Relaxed structures: amorphous Al54Mg24Si17B5 oxide

A learned potential made each cell by melting and quenching, and DFT then relaxed it at 0 K.

A cell of the glass, with its volume free (Al22B2Mg10O60Si7), relaxed in r2SCAN+rVV10:
101
Lattice="10.4313 0 0 0 10.4313 0 0 0 10.4313" pbc="T T T"
O 5.328 8.266 0.068
Si 5.063 9.853 0.117
O 7.938 6.774 0.157
O 2.517 7.315 0.306
O 1.288 9.837 0.399
Si 2.942 3.432 0.604
O 6.401 0.224 0.652
Si 8.371 3.032 0.812
Al 2.374 0.67 0.918
O 7.189 4.133 0.974
O 9.78 3.718 1.076
Al 1.069 7.955 1.056
O 3.862 10.252 1.108
O 5.28 5.867 1.172
O 0.073 6.432 1.151
O 4.364 3.042 1.299
Al 6.99 5.881 1.329
Mg 4.092 7.329 1.587
O 1.91 3.898 1.75
Al 0.412 4.862 1.822
Al 7.262 0.363 2.117
O 8.137 1.96 2.129
O 1.757 1.079 2.476
Al 5.006 2.43 2.748
O 7.833 9.27 2.738
O 0.976 8.547 2.753
O 7.189 6.627 2.926
O 2.788 6.753 3.045
O 5.195 8.628 2.966
O 6.061 1.089 3.153
Si 6.701 8.161 3.285
Mg 2.023 2.85 3.543
O 0.463 5.292 3.542
Al 1.232 10.169 3.469
Al 7.539 2.595 3.822
O 5.921 3.535 3.925
Al 1.079 7.032 3.865
O 3.849 1.989 4.015
Mg 4.636 10.348 4.065
O 8.436 4.048 4.233
O 10.175 0.095 4.257
O 3.13 4.393 4.512
Mg 6.946 5.331 4.472
Al 3.509 6.095 4.489
Mg 8.948 9.053 4.538
O 0.412 2.718 4.67
O 2.627 10.075 4.66
Al 10.101 4.292 4.771
O 9.953 7.415 4.79
O 6.997 8.299 4.864
O 7.965 1.404 5.042
Al 4.403 3.368 5.007
O 5.16 6.252 5.115
O 2.201 6.989 5.405
Al 10.024 1.36 5.515
O 5.724 0.017 5.899
Al 6.189 7.327 6.113
Si 2.406 0.005 6.242
Si 7.289 0.441 6.227
O 7.646 6.198 6.196
O 10.321 5.125 6.338
Al 9.632 6.781 6.419
O 8.5 9.793 6.383
O 0.947 0.554 6.526
O 4.63 3.36 6.688
Si 2.065 7.565 6.933
O 3.512 0.885 7.022
O 9.525 2.226 7.037
O 2.904 9.021 7.004
O 0.505 7.925 7.166
O 6.901 3.819 7.296
O 5.565 8.246 7.433
Al 4.747 9.83 7.399
O 7.155 1.288 7.605
B 5.615 3.432 7.637
Al 7.68 5.444 7.867
O 2.818 6.582 7.925
O 1.487 3.235 8.027
Al 0.236 4.433 7.973
Al 8.189 2.729 8.056
O 8.911 6.856 8.145
Mg 9.219 8.975 8.062
Mg 0.544 1.573 8.155
Mg 3.347 2.611 8.186
O 8.951 4.309 8.529
O 6.282 5.979 8.789
O 5.224 3.122 8.889
O 4.96 0.012 9.039
O 10.228 0.038 9.027
O 7.602 9.081 9.085
O 0.624 5.669 9.213
Mg 7.163 0.473 9.336
Al 6.638 7.657 9.392
Al 2.328 6.092 9.508
O 8.201 2.162 9.858
Al 9.608 6.632 9.904
B 0.286 9.627 9.925
O 3.223 4.611 9.957
O 10.287 8.322 10.05
Mg 5.323 4.668 10.094
O 2.49 2.049 10.25

A cell of the glass, with its volume free (Al22B2Mg10O60Si7), relaxed in r2SCAN+rVV10:
101
Lattice="10.2441 0 0 0 10.2441 0 0 0 10.2441" pbc="T T T"
O 7.252 3.718 0.142
O 3.228 0.829 0.163
Si 3.249 5.083 0.366
O 1.812 8.569 0.398
Mg 1.498 3.015 0.572
O 7.092 9.016 0.671
O 4.664 8.827 0.764
O 7.741 1.166 0.89
O 5.37 2.107 0.912
O 9.518 9.69 0.946
O 9.662 6.843 0.961
Al 3.077 9.595 1.015
O 4.65 5.395 1.057
Si 6.919 2.58 1.238
O 9.853 3.122 1.178
O 1.939 4.933 1.296
B 5.91 9.227 1.339
Al 0.344 8.369 1.473
O 6.834 6.213 1.687
Mg 0.123 4.911 1.989
O 1.596 1.766 2.131
Al 8.024 9.92 2.113
Al 8.314 6.854 2.253
O 6.019 9.831 2.538
Al 10.093 2.077 2.571
Al 5.295 6.05 2.635
O 2.772 9.737 2.705
O 7.115 3.022 2.756
O 8.365 8.412 2.993
O 0.873 7.961 3.106
O 3.738 6.882 3.176
O 8.966 0.832 3.286
Si 2.426 0.987 3.304
O 9.223 5.807 3.407
O 3.897 1.576 3.742
O 10.146 3.406 3.701
O 4.774 4.683 3.74
Al 2.547 8.076 3.821
Mg 8.149 4.009 4.063
O 6.208 6.866 4.154
O 1.294 0.984 4.425
Al 4.249 3.176 4.391
Mg 5.158 10.121 4.394
Al 3.323 5.643 4.506
O 2.582 3.913 4.69
Al 0.152 6.596 4.69
Si 8.337 0.858 4.822
Mg 7.663 8.19 4.811
O 1.928 6.661 4.89
O 7.116 10.087 4.889
O 3.555 9.013 4.961
Al 0.854 3.626 5.132
O 8.107 2.389 5.307
Si 6 6.267 5.641
O 9.245 7.437 5.74
O 6.992 4.934 5.769
O 0.121 5.054 5.843
O 5.004 2.953 5.993
O 9.367 0.403 6.087
Al 1.009 0.779 6.138
O 4.418 5.986 6.092
O 4.959 0.108 6.503
O 0.384 2.508 6.502
O 6.681 7.451 6.54
O 1.412 9.317 6.612
Al 3.227 9.644 6.569
O 2.68 1.179 6.677
Mg 8.741 5.551 6.839
Al 8.789 2.086 7.042
Al 6.554 3.597 7.034
Al 3.64 2.544 7.075
Mg 9.816 8.736 7.106
O 2.866 4.043 7.399
O 6.931 1.748 7.451
O 8.343 3.719 7.608
Si 5.705 0.765 7.744
Al 4.043 5.305 7.798
Mg 1.007 3.959 7.877
O 5.586 4.558 8.18
Al 7.226 7.684 8.226
O 3.37 8.847 8.274
O 8.301 9.056 8.406
O 4.609 1.885 8.479
O 0.484 7.521 8.472
O 8.232 6.313 8.641
O 9.139 1.402 8.823
Al 1.658 8.738 8.798
O 0.737 10.222 8.833
O 5.895 9.936 8.894
B 0.32 1.223 8.962
O 5.762 7.176 9.038
O 1.052 2.334 9.083
O 3.198 5.934 9.223
Al 4.823 8.573 9.228
O 0.11 4.81 9.318
Al 9.806 6.425 9.435
Mg 8.982 3.418 9.615
Al 8.311 10.137 9.831
Mg 6.321 5.448 10.034
Si 4.194 2.056 10.103
O 3.346 3.438 10.149

A cell of the glass, with its volume free (Al22B2Mg9O59Si7), relaxed in r2SCAN+rVV10:
99
Lattice="10.5163 0 0 0 10.5163 0 0 0 10.5163" pbc="T T T"
O 9.755 8.485 0.124
O 1.03 2.159 0.36
O 7.773 6.631 0.642
O 8.855 2.183 0.731
O 4.44 8.736 0.797
B 4.381 1.714 0.854
O 7.478 9.775 0.991
O 10.429 6.223 1.133
Si 9.157 7.215 1.121
O 4.928 2.893 1.272
Al 6.365 3.964 1.274
Al 4.58 6.93 1.27
Al 3.607 4.436 1.368
O 1.466 8.524 1.499
O 4.456 0.549 1.553
O 5.213 5.265 1.623
Al 2.965 9.843 1.579
O 2.921 6.163 1.681
Al 1.325 6.792 1.954
Al 1.486 2.225 2.115
Mg 5.773 9.674 2.057
O 1.903 0.581 2.253
O 9.645 0.294 2.434
Al 9.086 2.038 2.473
O 7.481 3.399 2.507
Al 8.352 9.691 2.539
O 2.757 3.403 2.619
O 8.947 7.997 2.608
O 0.077 2.9 2.828
O 5.12 7.638 2.922
Mg 0.737 9.811 3.074
O 3.08 9.179 3.365
O 0.706 6.767 3.603
O 7.072 10.22 3.641
Si 3.976 8.026 3.997
Al 7.663 3.406 4.221
O 8.717 1.992 4.268
Al 2.761 3.453 4.426
O 3.094 6.665 4.529
Mg 9.507 7.364 4.466
O 10.351 9.192 4.685
Mg 0.08 3.003 4.778
O 1.478 4.595 4.838
O 8.367 4.941 4.777
Si 1.528 6.197 4.872
O 1.913 2.051 5.042
Al 7.359 0.73 5.094
O 6.52 2.427 5.195
O 4.137 4.021 5.284
O 4.656 8.274 5.456
B 7.558 5.726 5.57
Mg 4.483 5.99 5.77
O 6.312 5.203 5.894
O 7.993 7.007 5.88
Al 5.565 3.547 6.123
O 0.818 6.825 6.146
Si 10.052 9.757 6.148
O 8.701 0.174 6.179
O 6.196 10.434 6.44
Al 2.051 1.27 6.606
O 10.035 3.035 6.576
Al 4.646 9.569 6.621
O 0.607 0.278 6.819
O 3.523 0.346 6.801
O 9.756 8.535 7.166
Mg 9.536 1.36 7.593
O 3.917 6.03 7.591
Al 8.06 7.747 7.63
O 5.543 3.037 7.774
Al 0.163 6.929 7.835
Si 9.936 3.983 7.87
O 2.335 2.332 8.008
O 8.324 4.281 8.041
Al 6.767 0.134 8.107
O 0.558 5.098 8.117
O 6.499 6.854 8.214
O 4.474 8.545 8.172
Mg 4.225 1.648 8.284
O 7.724 1.547 8.423
Si 4.91 6.946 8.488
O 9.091 6.704 8.555
O 7.694 9.258 8.638
Al 7.078 3.148 8.673
O 10.186 2.773 8.983
Mg 2.47 5.777 9.047
O 1.365 7.478 9.046
O 5.31 0.209 9.083
Mg 7.716 5.71 9.475
O 9.875 0.326 9.648
Al 2.239 2.74 9.693
Al 4.172 9.51 9.694
O 4.428 6.612 9.98
O 6.853 4.036 10.134
Al 8.565 9.684 10.128
O 2.481 9.827 10.149
O 3.622 1.782 10.221
Si 10.041 1.822 10.289
O 2.717 4.291 10.312
Al 1.066 8.716 10.252

A cell of the glass, with its volume free (Al22B2Mg10O60Si7), relaxed in r2SCAN+rVV10:
101
Lattice="10.5021 0 0 0 10.5021 0 0 0 10.5021" pbc="T T T"
Al 3.478 3.458 0.038
Mg 9.625 4.986 0.149
Al 3.413 8.192 0.052
Mg 0.29 1.841 0.519
O 3.244 9.942 0.454
O 6.496 6.06 0.698
O 9.08 6.914 0.84
Si 7.516 7.44 0.949
O 0.817 5.573 0.995
O 3.421 4.968 1.142
Si 0.569 9.705 1.446
O 1.593 3.074 1.501
O 3.96 2.305 1.613
O 4.153 7.938 1.619
O 1.229 8.262 1.582
O 6.841 2.537 1.703
O 9.297 1.746 1.844
Si 1.937 4.664 1.76
Al 0.073 6.947 1.783
O 8.952 4.339 1.906
Al 4.231 9.674 1.972
O 1.048 0.626 2.143
Si 8.306 2.974 2.3
Mg 4.709 6.204 2.271
O 7.175 7.982 2.408
Al 2.504 1.678 2.595
Al 5.327 2.887 2.583
O 9.781 9.476 2.558
O 5.727 10.259 2.666
O 5.487 4.552 3
O 3.321 0.103 3.184
Al 9.776 0.68 3.177
O 1.974 5.133 3.269
O 10.304 6.821 3.547
Al 7 9.295 3.612
O 8.028 0.392 3.859
O 8.057 2.735 3.944
Al 9.72 8.402 4.119
Al 4.765 0.353 4.227
O 5.066 2.112 4.172
O 2.305 2.464 4.187
O 4.903 6.786 4.266
Al 0.726 5.52 4.39
B 7.82 1.515 4.628
Al 5.647 5.205 4.612
O 10.445 1.254 4.667
O 8.14 8.458 4.8
O 10.432 4.098 4.988
O 5.73 9.526 4.95
O 0.386 9.18 5.11
Al 3.692 2.689 5.31
Al 0.911 2.669 5.396
O 7.165 5.115 5.373
Mg 8.565 3.838 5.5
Al 5.012 8.025 5.471
O 4.388 4.375 5.582
O 1.726 6.163 5.663
O 3.757 0.868 5.845
O 7.583 1.624 5.948
Mg 1.573 8.043 6.149
O 3.481 8.712 6.098
Al 0.167 0.193 6.198
Al 2.955 5.114 6.343
O 2.353 3.443 6.498
O 5.869 7.309 6.819
Mg 8.003 8.554 6.781
Si 3.243 10.171 6.84
O 0.489 1.848 6.946
O 9.265 10.178 7.125
Mg 7.319 5.668 7.177
O 1.643 10.041 7.186
Al 7.858 0.658 7.427
O 8.583 4.02 7.423
O 0.371 7.738 7.645
O 8.665 6.925 7.702
O 3.275 6.137 7.763
O 6.812 9.823 7.814
B 9.97 6.796 8.051
Al 4.857 6.826 8.157
O 3.966 10.276 8.237
Mg 1.544 2.857 8.312
O 5.983 5.555 8.652
O 7.854 1.819 8.799
Si 8.722 3.216 8.77
O 0.007 5.791 8.861
Mg 0.843 9.152 8.879
Al 1.821 5.995 9.038
Al 6.106 9.356 9.334
O 2.327 4.368 9.408
O 4.784 8.065 9.389
O 2.898 1.984 9.625
O 10.138 3.047 9.562
O 2.068 7.617 9.663
Al 3.866 0.571 9.761
O 7.854 4.176 9.886
O 5.578 0.366 10.14
Si 6.361 4.885 10.063
O 5.326 3.635 10.236
O 7.282 8.497 10.278
Mg 6.559 1.963 10.369
O 0.26 10.222 10.443

A cell of the glass, with its volume free (Al22B2Mg10O60Si7), relaxed in r2SCAN+rVV10:
101
Lattice="10.5128 0 0 0 10.5128 0 0 0 10.5128" pbc="T T T"
Si 7.845 5.653 0.156
Al 5.633 3.572 0.423
O 1.298 4.644 0.437
O 9.053 4.625 0.541
O 4.456 0.681 0.56
O 8.275 7.144 0.606
O 0.295 9.661 0.715
O 9.265 1.387 0.808
O 6.349 5.252 0.841
O 3.72 6.725 0.885
Si 7.438 8.512 0.856
Al 8.156 2.768 1.07
Al 1.936 6.332 1.141
Mg 4.38 9.272 1.153
B 1.271 8.968 1.422
O 1.694 1.702 1.464
O 6.036 7.993 1.51
Al 1.959 3.406 1.565
Al 5.269 6.442 1.616
O 6.236 2.463 1.658
O 2.48 9.593 1.746
O 3.756 3.76 1.755
Al 9.573 10.469 1.791
O 1.096 7.723 2.004
O 8.236 9.352 1.995
Al 5.014 1.296 2.062
O 8.449 3.164 2.788
O 5.553 10.279 2.763
O 2.404 5.843 2.902
Al 1.983 0.614 2.976
O 0.968 3.793 3.006
O 0.185 0.079 3.114
Al 3.763 4.745 3.238
O 5.161 5.812 3.239
O 3.747 1.271 3.325
Mg 2.603 7.843 3.49
Mg 7.201 9.805 3.613
O 4.515 8.189 3.88
O 8.353 0.777 3.952
Al 4.28 9.948 4.067
Si 8.104 2.43 4.167
B 1.087 3.181 4.19
Mg 0.907 5.741 4.26
O 2.493 9.763 4.278
O 1.321 1.834 4.369
Al 10.164 0.921 4.588
Al 5.711 7.053 4.564
O 6.635 2.757 4.782
O 3.89 3.878 4.76
O 7.119 5.868 4.812
Mg 4.803 2.068 4.852
O 9.778 6.26 4.991
O 6.902 8.539 5.05
O 9.416 2.488 5.216
O 1.208 4.056 5.296
O 2.124 7.06 5.296
O 5.011 0.13 5.497
Mg 5.951 4.45 5.569
Si 8.454 5.933 5.758
O 0.018 10.236 5.839
Mg 1.692 8.967 5.939
O 4.968 6.411 6.078
Al 2.665 3.387 6.184
Al 3.25 6.414 6.505
Si 7.348 8.574 6.609
O 3.93 2.247 6.689
O 8.456 4.579 6.679
Mg 10.198 3.619 6.807
Al 4.162 0.54 6.921
O 8.005 7.109 6.875
O 1.331 2.453 7.113
O 8.347 9.746 7.149
O 2.484 10.459 7.109
O 3.124 4.745 7.218
Si 9.957 9.805 7.293
O 6.077 4.208 7.558
O 0.219 8.436 7.601
O 6.087 8.538 7.63
O 2.725 7.429 7.833
Si 1.545 1.06 7.857
Mg 6.212 6.428 7.872
O 0.072 0.429 8.333
Al 4.481 4.351 8.314
Al 7.778 3.991 8.387
O 0.274 5.624 8.435
O 4.973 0.505 8.467
Al 1.046 7.15 8.473
O 9.512 3.374 8.721
O 4.664 5.959 9.014
O 7.639 5.674 9.081
Al 5.71 9.505 9.05
O 2.242 1.326 9.305
Al 3.529 7.224 9.548
Al 3.977 1.446 9.639
O 4.408 3.176 9.655
Al 10.385 4.556 9.746
O 4.373 8.724 9.794
O 7.164 3.2 10.005
O 1.763 7.224 10.076
O 7.106 9.418 10.091
Mg 0.599 0.994 10.48

A cell of the glass, with its volume free (Al22B2Mg10O60Si7), relaxed in r2SCAN+rVV10:
101
Lattice="10.493 0 0 0 10.493 0 0 0 10.493" pbc="T T T"
Al 10.163 0.231 0.211
O 5.949 9.026 0.178
O 8.397 0.717 0.365
O 2.98 2.398 0.506
O 3.652 0.113 0.557
O 7.582 3.281 0.596
O 1.374 4.154 0.568
Al 4.222 8.955 0.77
O 6.14 5.72 1.019
Si 4.678 4.825 1.061
O 0.812 6.759 1.28
Al 4.396 1.605 1.408
O 5.07 3.323 1.56
Mg 7.213 10.077 1.681
O 0.34 0.751 1.758
O 1.936 8.989 1.958
O 3.728 5.454 2.18
Al 6.284 7.158 2.185
O 4.707 8.069 2.206
O 5.822 0.887 2.346
Mg 1.816 5.01 2.358
O 7.638 8.24 2.444
Al 1.887 0.15 2.544
Si 1.176 7.652 2.578
O 3.399 1.018 2.943
Mg 6.499 2.855 2.877
O 8.406 0.364 3.29
Al 10.037 1.035 3.328
O 0.01 4.812 3.32
Al 3.991 6.84 3.385
O 1.753 3.23 3.532
O 2.179 6.774 3.457
O 10.462 8.186 3.508
B 0.452 3.522 3.58
O 5.739 6.297 3.6
Al 8.757 7.897 3.797
O 9.883 2.679 3.859
O 7.355 4.199 3.858
Al 4.972 0.625 4.028
O 0.986 0.32 4.113
Al 8.979 4.648 4.235
O 8.384 6.347 4.394
O 5.439 2.306 4.504
Mg 2.577 1.841 4.707
O 6.266 9.947 4.666
Si 7.834 10.398 4.788
Al 6.713 5.635 4.904
O 4.064 7.572 4.957
O 8.759 9.102 5.147
O 3.839 0.31 5.37
Mg 0.554 9.139 5.392
O 8.054 1.137 5.76
Si 5.118 2.965 5.973
O 9.021 4.397 5.971
Mg 5.494 8.557 5.952
O 3.482 3.049 6.062
O 5.743 4.499 6.126
O 6.481 6.856 6.302
O 1.407 7.46 6.266
Al 3.135 7.304 6.358
O 1.041 4.78 6.744
O 1.475 10.292 6.708
Al 3.182 10.223 6.876
Si 10.094 4.054 7.077
O 5.706 2.075 7.174
O 10.151 2.437 7.23
O 3.822 8.658 7.206
Al 8.615 1.459 7.332
Mg 2.724 4.104 7.47
Al 5.718 5.833 7.516
O 3.745 5.894 7.455
Al 0.704 6.437 7.499
Mg 0.631 0.931 7.898
O 9.737 7.375 7.873
O 9.345 10.467 7.964
O 6.092 9.804 8.098
O 3.649 0.693 8.345
Al 5.421 0.93 8.415
O 9.781 4.932 8.426
O 7.919 2.21 8.698
O 6.998 5.248 8.702
Al 8.506 6.281 8.69
Al 9.256 8.889 8.659
O 5.317 7.198 8.818
O 2.116 3.03 8.987
O 1.614 6.478 9.035
O 7.736 8.025 8.984
Si 6.196 8.533 9.125
Al 3.54 6.578 9.215
O 1.065 0.663 9.727
Al 2.742 1.094 9.797
O 5.876 1.45 10.077
O 4.055 5.058 10.076
Si 7.456 1.931 10.19
O 3.263 7.993 10.22
O 10.123 9.036 10.19
B 2.143 3.327 10.338
Mg 0.184 5.47 10.335
Mg 1.349 8.073 10.373
Al 7.377 4.92 10.466
O 8.772 5.943 10.456
